Relaxed structures: Hf8C5N3

One point defect at a time was put into Hf8C5N3: C vacancy (site 2 of 3); Hf vacancy (next to 4 C and 2 N). The perfect cell has 32 atoms. Its lattice was held, and the atoms relaxed.

Hf8C5N3 (R-3m), relaxed in r2SCAN:
{"group": "R-3m", "cell": {"a": 6.506, "c": 15.934}, "sites": [["C", "3a", 0, 0, 0], ["C", "3b", 0, 0, 0.5], ["C", "9d", 0, 0.5, 0.5], ["Hf", "6c", 0, 0, 0.2484], ["Hf", "18h", 0.0013, 0.5006, 0.7506], ["N", "9e", 0, 0.5, 0]]}

Hf8C5N3 (R-3m), relaxed in PBEsol:
{"group": "R-3m", "cell": {"a": 6.466, "c": 15.833}, "sites": [["C", "3a", 0, 0, 0], ["C", "3b", 0, 0, 0.5], ["C", "9d", 0, 0.5, 0.5], ["Hf", "6c", 0, 0, 0.2488], ["Hf", "18h", 0.001, 0.5005, 0.7505], ["N", "9e", 0, 0.5, 0]]}

A neutral C vacancy (site 2 of 3) in Hf8C5N3 (R-3m), 32-atom cell, relaxed in r2SCAN:
{"group": "R-3m", "cell": {"a": 6.506, "c": 31.868}, "sites": [["C", "3a", 0, 0, 0], ["C", "6c", 0, 0, 0.249], ["C", "9d", 0, 0.5, 0.5], ["C", "9e", 0, 0.5, 0], ["Hf", "6c", 0, 0, 0.1266], ["Hf", "6c", 0, 0, 0.3746], ["Hf", "18h", 0.0002, 0.5001, 0.3746], ["Hf", "18h", 0.0079, 0.5039, 0.8757], ["N", "18h", 0.0014, 0.5007, 0.2502]]}

A neutral C vacancy (site 2 of 3) in Hf8C5N3 (R-3m), 32-atom cell, relaxed in PBEsol:
{"group": "R-3m", "cell": {"a": 6.466, "c": 31.666}, "sites": [["C", "3b", 0, 0, 0.5], ["C", "6c", 0, 0, 0.251], ["C", "9d", 0, 0.5, 0.5], ["C", "9e", 0, 0.5, 0], ["Hf", "6c", 0, 0, 0.1252], ["Hf", "6c", 0, 0, 0.3737], ["Hf", "18h", 0, 0.5, 0.1254], ["Hf", "18h", 0.0076, 0.5038, 0.3758], ["N", "18h", 0.0016, 0.5008, 0.7501]]}

A neutral Hf vacancy (next to 4 C and 2 N) in Hf8C5N3 (R-3m), 32-atom cell, relaxed in r2SCAN:
31
Lattice="-3.2528 -5.6341 0 3.2528 -5.6341 0 0 3.7561 10.6228" pbc="T T T"
C -3.243 -5.64 0.018
N 0.001 -5.63 0.034
N 1.624 -2.82 0.034
Hf 0.004 -9.399 1.34
Hf -1.63 -6.571 1.336
Hf 1.636 -6.572 1.34
Hf 0.003 -3.758 1.363
C -0.002 -7.511 2.638
C -1.624 -4.71 2.636
C 0.014 -1.873 2.636
C 1.627 -4.696 2.673
Hf 0.026 -5.611 4.044
Hf 1.62 -2.851 4.044
Hf -1.624 -2.818 3.983
Hf -0.042 0.024 4.051
N -3.173 -3.712 5.217
N -1.625 -1.03 5.217
C -0.049 -3.728 5.255
N 1.625 -0.938 5.336
Hf -1.629 -4.696 6.648
Hf 0 -1.875 6.648
Hf -0.008 -7.508 6.66
C -0.056 -5.663 8.023
C -1.631 -2.814 7.953
C 1.623 -2.754 8.023
C 0.052 -0.03 8.02
Hf 0.041 -3.78 9.183
Hf -1.64 -0.906 9.22
Hf -0.036 1.873 9.22
Hf 1.618 -0.934 9.296
N 1.624 -4.694 10.605

A neutral Hf vacancy (next to 4 C and 2 N) in Hf8C5N3 (R-3m), 32-atom cell, relaxed in PBEsol:
31
Lattice="-3.2329 -5.5996 0 3.2329 -5.5996 0 0 3.7331 10.5552" pbc="T T T"
C -3.226 -5.604 0.012
N 0.001 -5.596 0.026
N 1.614 -2.803 0.026
Hf 0.003 -9.34 1.33
Hf -1.619 -6.532 1.324
Hf 1.624 -6.532 1.33
Hf 0.002 -3.734 1.349
C -0.001 -7.465 2.627
C -1.614 -4.681 2.624
C 0.014 -1.861 2.624
C 1.617 -4.667 2.653
Hf 0.024 -5.582 4.015
Hf -1.613 -2.802 3.955
Hf 1.614 -2.829 4.015
Hf -0.037 0.022 4.024
N -3.159 -3.691 5.195
C -0.041 -3.709 5.233
N -1.615 -1.018 5.195
N 1.615 -0.932 5.299
Hf -0.006 -7.463 6.612
Hf -1.621 -4.666 6.602
Hf -0.002 -1.862 6.602
C -1.621 -2.797 7.905
C -0.049 -5.623 7.963
C 1.612 -2.745 7.963
C 0.043 -0.025 7.959
Hf 0.034 -3.753 9.139
Hf -1.629 -0.903 9.171
Hf 1.608 -0.928 9.239
Hf -0.032 1.862 9.171
N 1.615 -4.665 10.541
